Relaxed point defects in BaPd (P63/mmc)

Each is one defect in a periodic cell, named by the atoms that it adds and removes. Nearby atoms may have rearranged, and its site needn't be the most stable one. Unless it was free, the lattice is the bulk crystal's, which may come from another functional.

One interstitial H atom (Ba12HPd12, net moment 1.2 μB), relaxed in r2SCAN with the lattice free:
25
Lattice="-6.8989 -3.9831 0.0002 6.8989 -3.9831 0 0.0002 0.0004 16.3541" pbc="T T T"
Ba -4.579 -5.29 2.228
Ba 0.006 -5.265 2.228
Ba 4.591 -5.29 2.228
Pd 0.006 -7.937 4.144
Pd -2.305 -6.603 4.227
Pd 2.316 -6.603 4.227
Pd -2.294 -3.954 4.25
Pd 2.305 -3.954 4.25
Pd 0.006 -2.639 4.227
Ba 0.006 -5.386 6.226
Ba -4.684 -5.229 6.226
Ba 4.695 -5.229 6.226
H 0.006 -7.937 8.219
Ba -2.203 -6.662 10.211
Ba 2.215 -6.662 10.211
Ba 0.006 -2.522 10.211
Pd -4.583 -5.288 12.21
Pd 0.006 -5.27 12.21
Pd 4.594 -5.288 12.21
Pd -2.294 -3.954 12.187
Pd 2.305 -3.954 12.187
Pd 0.006 -7.937 12.293
Ba -2.308 -6.601 14.209
Ba 2.32 -6.601 14.209
Ba 0.006 -2.643 14.209
